Relaxed structures: P63/mmc Dy(10-11) on Fm-3m SnTe(110)

5 cells of Dy(10-11) on 4 of SnTe(110), with [1-543] along [1-1-1]; the film is strained by −0.8% and −1.0% in the plane and +0.6% along its normal. The learned potential PET-MAD placed the film on the substrate, for up to three pairs of terminations. DFT then relaxed up to 6 Å on each side of the interface, with the rest of the substrate held and the rest of the film rigid, and the same atoms of each slab alone.

The interface (Dy50Sn40Te40), relaxed in r2SCAN+rVV10:
130
Lattice="8.9622 6.3372 0 -8.9622 6.3372 0 0 0 48" pbc="T T F"
Te -6.725 6.263 7.027
Te -2.244 6.263 7.027
Te 2.237 6.263 7.027
Te 6.718 6.263 7.027
Sn -2.241 3.332 7.123
Sn 2.24 3.332 7.123
Sn -2.241 9.669 7.123
Sn 2.24 9.669 7.123
Te -0.003 3.12 9.134
Sn -8.96 6.334 9.059
Sn -4.478 6.334 9.059
Sn 0.003 6.334 9.059
Sn 4.484 6.334 9.059
Te -4.484 9.457 9.134
Te -0.003 9.457 9.134
Te 4.478 9.457 9.134
Sn -2.24 3.169 11.512
Sn 2.24 3.169 11.512
Te -6.722 6.337 11.512
Te -2.24 6.337 11.512
Te 2.24 6.337 11.512
Te 6.722 6.337 11.512
Sn -2.24 9.506 11.512
Sn 2.24 9.506 11.512
Sn 0 0 13.752
Te -4.481 3.169 13.752
Te 0 3.169 13.752
Te 4.481 3.169 13.752
Sn -4.481 6.337 13.752
Sn 0 6.337 13.752
Sn 4.481 6.337 13.752
Te 0 9.506 13.752
Sn -2.24 3.169 15.993
Sn 2.24 3.169 15.993
Te -6.722 6.337 15.993
Te -2.24 6.337 15.993
Te 2.24 6.337 15.993
Te 6.722 6.337 15.993
Sn -2.24 9.506 15.993
Sn 2.24 9.506 15.993
Sn 0 0 18.233
Te -4.481 3.169 18.233
Te 0 3.169 18.233
Te 4.481 3.169 18.233
Sn -4.481 6.337 18.233
Sn 0 6.337 18.233
Sn 4.481 6.337 18.233
Te 0 9.506 18.233
Sn -2.24 3.169 20.474
Sn 2.24 3.169 20.474
Te -6.722 6.337 20.474
Te -2.24 6.337 20.474
Te 2.24 6.337 20.474
Te 6.722 6.337 20.474
Sn -2.24 9.506 20.474
Sn 2.24 9.506 20.474
Te -4.422 3.185 22.677
Te -0.111 9.527 22.738
Te 0.084 3.181 22.835
Sn -8.856 6.332 22.836
Sn -4.575 6.319 22.805
Sn -0.016 6.315 22.823
Sn 4.525 6.313 22.77
Te 4.446 3.169 22.874
Sn 2.281 9.489 24.727
Sn -2.251 3.057 24.906
Te -6.723 6.336 24.914
Te 6.689 6.341 24.936
Te 2.241 6.415 24.875
Sn -2.263 9.36 24.932
Sn 2.247 3.071 25.008
Te -2.092 6.304 25.036
Te 4.249 9.495 27.078
Te 0.408 9.372 27.229
Te -0.335 2.581 27.484
Te -4.341 8.404 27.555
Sn 5.823 6.17 27.748
Sn 2.08 6.052 27.754
Sn -1.159 6.285 27.872
Sn 0.235 12.203 27.934
Dy -1.848 9.986 29.043
Dy -2.777 3.839 29.145
Dy 2.469 10.514 29.303
Dy 3.94 4.346 29.429
Dy -6.656 7.593 29.532
Dy 0.559 4.264 29.713
Dy 4.03 7.594 29.832
Dy -3.124 7.107 30.033
Dy 0.518 7.726 30.027
Dy 7.549 7.269 30.073
Dy 0.526 11.812 32.037
Dy -5.014 5.546 32.179
Dy -1.27 5.499 32.297
Dy 5.766 5.527 32.259
Dy 2.27 5.569 32.314
Dy -3.14 2.688 32.51
Dy -4.94 8.929 32.533
Dy -1.377 8.986 32.543
Dy 0.49 2.518 32.64
Dy 2.293 8.947 32.65
Dy -6.714 7.078 34.878
Dy -3.129 7.078 34.878
Dy 0.456 7.078 34.878
Dy 4.04 7.078 34.878
Dy 7.625 7.078 34.878
Dy -4.922 4.164 35.336
Dy -1.337 4.164 35.336
Dy 2.248 4.164 35.336
Dy 5.833 4.164 35.336
Dy 0.456 10.502 35.336
Dy -3.126 2.261 37.697
Dy 0.459 2.261 37.697
Dy -4.918 8.598 37.697
Dy -1.333 8.598 37.697
Dy 2.252 8.598 37.697
Dy -6.712 5.669 38.174
Dy -3.127 5.669 38.174
Dy 0.457 5.669 38.174
Dy 4.042 5.669 38.174
Dy 7.627 5.669 38.174
Dy -4.917 3.735 40.361
Dy -1.332 3.735 40.361
Dy 2.253 3.735 40.361
Dy -3.125 10.072 40.361
Dy 0.46 10.072 40.361
Dy 0.457 0.801 40.818
Dy -4.92 7.139 40.818
Dy -1.335 7.139 40.818
Dy 2.25 7.139 40.818
Dy 5.834 7.139 40.818

The strained slab of P63/mmc Dy(10-11) alone (Dy50), relaxed in r2SCAN+rVV10:
50
Lattice="8.9622 6.3372 0 -8.9622 6.3372 0 0 0 25.6" pbc="T T F"
Dy -3.093 4.021 7.246
Dy 0.492 4.02 7.247
Dy 4.077 4.022 7.244
Dy -1.3 10.357 7.247
Dy 2.284 10.358 7.245
Dy -1.301 1.132 7.634
Dy -6.677 7.469 7.634
Dy -3.093 7.47 7.635
Dy 0.492 7.469 7.634
Dy 4.076 7.47 7.637
Dy -4.885 5.552 9.809
Dy -1.301 5.553 9.809
Dy 2.284 5.552 9.81
Dy 5.869 5.552 9.81
Dy 0.492 11.89 9.809
Dy -3.092 2.598 10.284
Dy 0.492 2.598 10.284
Dy -4.885 8.936 10.282
Dy -1.3 8.935 10.284
Dy 2.284 8.936 10.283
Dy -6.677 7.04 12.57
Dy -3.092 7.04 12.57
Dy 0.493 7.04 12.57
Dy 4.077 7.04 12.57
Dy 7.662 7.04 12.57
Dy -4.885 4.125 13.029
Dy -1.3 4.125 13.029
Dy 2.285 4.125 13.029
Dy -3.092 10.463 13.029
Dy 0.492 10.463 13.029
Dy -3.089 2.222 15.39
Dy 0.496 2.222 15.39
Dy -4.881 8.559 15.39
Dy -1.296 8.559 15.39
Dy 2.289 8.559 15.39
Dy -6.675 5.63 15.867
Dy -3.091 5.63 15.867
Dy 0.494 5.63 15.867
Dy 4.079 5.63 15.867
Dy 7.664 5.63 15.867
Dy -4.88 3.696 18.054
Dy -1.295 3.696 18.054
Dy 2.289 3.696 18.054
Dy -3.088 10.033 18.054
Dy 0.497 10.033 18.054
Dy 0.494 0.763 18.511
Dy -4.883 7.1 18.511
Dy -1.298 7.1 18.511
Dy 2.286 7.1 18.511
Dy 5.871 7.1 18.511
